Relaxed surfaces of FeMn3Te6 (P-31c)

Miller indices refer to the conventional cell with roughly a = 7.0 Å, c = 12.3 Å. A slab's termination, or an adsorbate's site, needn't be the most stable one. Unless it was free, the lattice is the bulk crystal's, which may come from another functional.

A (0001) slab (4 Fe, 12 Mn and 24 Te atoms, net moment 28.4 μB), relaxed in r2SCAN:
40
Lattice="6.964 0 0 0 12.062 0 0 0 26.7541" pbc="T T F"
Mn 0.063 8.011 7.53
Te 4.636 7.994 8.614
Te 4.596 0.057 8.68
Te 4.633 3.946 8.69
Te 1.217 5.992 8.734
Te 1.123 10.099 8.691
Te 1.137 1.993 8.773
Mn 3.544 10.102 10.143
Fe 6.79 0.114 10.22
Mn 3.453 2.008 10.233
Mn 6.886 3.964 10.213
Fe 3.665 5.929 10.164
Mn 0.024 8.047 10.411
Te 2.28 4.046 11.746
Te 2.458 8.04 11.719
Te 2.26 12.033 11.712
Te 5.811 6.035 11.849
Te 5.822 10.113 11.801
Te 5.733 2.031 11.853
Mn 3.453 10.065 13.343
Mn 0.029 4.034 13.411
Te 4.635 0.004 14.905
Te 4.713 8.062 14.901
Te 1.024 2.01 15.036
Te 4.624 4.082 14.953
Te 1.222 6.002 15.042
Te 1.202 10.077 15.008
Mn 3.458 2.016 16.344
Fe 3.656 6.145 16.534
Mn 0.029 8.039 16.521
Mn 3.56 9.995 16.542
Mn 6.902 4.071 16.611
Fe 6.781 11.96 16.591
Te 2.345 8.024 17.981
Te 2.265 12.023 18.02
Te 5.81 1.963 18.14
Te 2.359 4.068 18.063
Te 5.85 6.088 18.074
Te 5.813 9.977 18.064
Mn 3.419 1.98 19.224

A (2-1-12) slab (8 Fe, 24 Mn and 48 Te atoms, net moment 60.5 μB), relaxed in r2SCAN:
80
Lattice="12.062 0 0 0 14.2864 0 0 0 27.0151" pbc="T T F"
Te 10.168 0.625 6.728
Te 2.118 1.191 7.004
Te 5.815 1.282 6.965
Te 6.039 11.92 7.741
Mn 4.031 13.678 7.689
Mn 7.84 13.937 7.748
Te 1.995 11.813 7.79
Te 10.053 12.25 7.755
Fe 0.231 13.844 7.945
Mn 3.937 2.211 8.862
Te 1.968 7.034 9.32
Mn 2 9.673 9.53
Te 10.002 7.086 9.876
Te 6.142 7.262 9.927
Te 7.998 0.132 10.408
Te 0.084 0.21 10.437
Te 5.889 3.611 10.392
Mn 8.01 5.344 10.415
Fe 5.972 12.491 10.353
Te 4.023 0.011 10.48
Te 2.061 3.618 10.466
Mn 4.005 5.635 10.518
Te 10.13 3.603 10.585
Fe 0.051 5.602 10.612
Mn 1.984 12.484 10.604
Mn 10.096 12.569 10.563
Te 4.136 10.475 10.913
Te 8.051 10.712 10.913
Te 11.998 10.611 10.984
Mn 8.112 8.075 11.77
Mn 10.033 1.076 12.046
Fe 5.846 3.907 13.21
Te 7.975 5.631 13.173
Te 0.087 5.832 13.224
Mn 2.06 3.787 13.268
Mn 10.13 3.958 13.345
Te 3.993 5.827 13.254
Te 5.988 12.627 13.27
Te 1.979 12.526 13.385
Te 10.076 12.812 13.392
Te 4.045 1.829 13.623
Te 8.01 2.115 13.63
Te 12.019 2.014 13.745
Mn 4.099 10.682 13.67
Mn 8.091 10.853 13.747
Te 6.118 8.809 13.791
Te 10.024 8.813 13.761
Te 1.944 9.009 13.842
Fe 11.877 10.733 13.805
Mn 4.002 13.564 14.969
Mn 2.081 6.565 15.245
Te 5.967 4.029 16.031
Te 2.02 3.928 16.102
Te 10.167 4.165 16.103
Mn 8.015 2.157 16.411
Fe 6.082 9.038 16.403
Te 4.099 11.037 16.43
Te 10.054 0.343 16.535
Mn 4.065 2.071 16.452
Mn 10.036 9.005 16.497
Te 8.092 11.022 16.549
Te 6.115 0.144 16.578
Te 1.967 0.222 16.607
Mn 1.979 9.296 16.6
Te 11.92 11.029 16.623
Fe 12.003 2.15 16.662
Te 0.111 7.379 17.088
Te 3.971 7.554 17.139
Mn 8.031 4.968 17.486
Te 7.999 7.607 17.696
Mn 9.968 12.429 18.154
Fe 6.262 0.796 19.07
Te 8.026 2.827 19.225
Mn 1.809 0.704 19.267
Mn 10.062 0.962 19.326
Te 4.022 2.39 19.26
Te 0.008 2.721 19.274
Te 8.149 13.449 20.011
Te 11.846 13.359 20.05
Te 4.137 14.016 20.287
